Relaxed surfaces of Sc3S2 (R-3m)

Miller indices refer to the conventional cell with roughly a = 3.6 Å, c = 26.3 Å. A slab's termination, or an adsorbate's site, needn't be the most stable one. Unless it was free, the lattice is the bulk crystal's, which may come from another functional.

A (0001) slab with Sc beyond the crystal's formula (2 S and 4 Sc atoms, net moment 1.7 μB), relaxed in r2SCAN:
6
Lattice="3.5866 0 0 -1.7933 3.1061 0 0 0 23.6815" pbc="T T F"
Sc 0 0 7.555
S 1.793 1.035 9.001
Sc 0 2.071 10.516
Sc 0 0 13.166
S 1.793 1.035 14.68
Sc 0 2.071 16.127

A (0001) slab (4 S and 6 Sc atoms, net moment 3.4 μB), relaxed in r2SCAN:
10
Lattice="3.5866 0 0 -1.7933 3.1061 0 0 0 29.8872" pbc="T T F"
Sc 0 0 7.536
S 1.793 1.035 8.995
Sc 0 2.071 10.513
S 0 0 12.087
Sc 1.793 1.035 13.663
Sc 0 2.071 16.225
S 0 0 17.8
Sc 1.793 1.035 19.374
S 0 2.071 20.892
Sc 0 0 22.351

A (0001) slab with Sc2 beyond the crystal's formula (2 S and 5 Sc atoms, net moment 0.1 μB), relaxed in r2SCAN:
7
Lattice="3.5866 0 0 -1.7933 3.1061 0 0 0 26.2573" pbc="T T F"
Sc 0 0 7.504
Sc 1.793 1.035 10.004
S 0 2.071 11.589
Sc 0 0 13.129
S 1.793 1.035 14.668
Sc 0 2.071 16.254
Sc 0 0 18.753

A (0001) slab with Sc3 beyond the crystal's formula (6 S and 12 Sc atoms, net moment 6 μB), relaxed in r2SCAN:
18
Lattice="3.5866 0 0 0 6.2122 0 0 0 29.8872" pbc="T T F"
Sc 1.793 3.14 7.747
Sc 0 5.769 7.93
S 1.793 1.007 9.038
Sc 0 2.032 10.552
Sc 1.793 5.174 10.58
S 1.793 3.097 12.085
S 0 6.206 12.108
Sc 1.793 1.031 13.629
Sc 0 4.133 13.638
Sc 1.793 5.185 16.249
Sc 0 2.076 16.258
S 0 0.009 17.802
S 1.793 3.112 17.779
Sc 1.793 1.074 19.335
Sc 0 4.144 19.307
S 0 2.1 20.849
Sc 1.793 3.55 21.957
Sc 0 6.178 22.14

A (0001) slab with S2Sc beyond the crystal's formula (8 S and 10 Sc atoms, net moment 3.3 μB), relaxed in r2SCAN:
18
Lattice="3.5866 0 0 0 6.2122 0 0 0 29.8872" pbc="T T F"
Sc 0 6.13 7.77
S 1.793 1.067 9.024
S 0 4.101 9.042
Sc 0 2.075 10.583
Sc 1.793 5.156 10.587
S 0 0 12.11
S 1.793 3.102 12.119
Sc 0 4.15 13.638
Sc 1.793 1.04 13.651
Sc 0 2.066 16.236
Sc 1.793 5.169 16.249
S 0 0.004 17.768
S 1.793 3.106 17.778
Sc 1.793 1.031 19.305
Sc 0 4.162 19.3
S 1.793 5.217 20.845
S 0 2.039 20.863
Sc 1.793 3.188 22.117

A (0001) slab with S2Sc2 beyond the crystal's formula (6 S and 8 Sc atoms, net moment 0.4 μB), relaxed in r2SCAN:
14
Lattice="3.5866 0 0 0 6.2122 0 0 0 26.7689" pbc="T T F"
S 0 6.129 7.529
Sc 1.793 0.954 8.927
Sc 0 4.2 9.086
S 0 2.054 10.495
S 1.793 5.186 10.564
Sc 0 0.002 12.089
Sc 1.793 3.099 12.089
Sc 1.793 1.033 14.68
Sc 0 4.149 14.68
S 0 2.061 16.205
S 1.793 5.194 16.274
Sc 1.793 3.047 17.683
Sc 0 0.081 17.842
S 1.793 1.119 19.24

A (0001) slab with Sc beyond the crystal's formula (6 S and 10 Sc atoms, net moment 3.8 μB), relaxed in r2SCAN:
16
Lattice="3.5866 0 0 0 6.2122 0 0 0 29.8872" pbc="T T F"
Sc 0 5.521 8.181
S 1.793 0.931 8.925
Sc 0 2.028 10.481
Sc 1.793 5.172 10.703
S 0 0.035 12.133
S 1.793 3.066 12.06
Sc 1.793 1.045 13.643
Sc 0 4.128 13.622
Sc 0 2.061 16.244
Sc 1.793 5.19 16.265
S 0 0.04 17.827
S 1.793 3.072 17.754
Sc 0 4.146 19.185
Sc 1.793 1.078 19.406
S 0 2.175 20.962
Sc 1.793 3.797 21.706
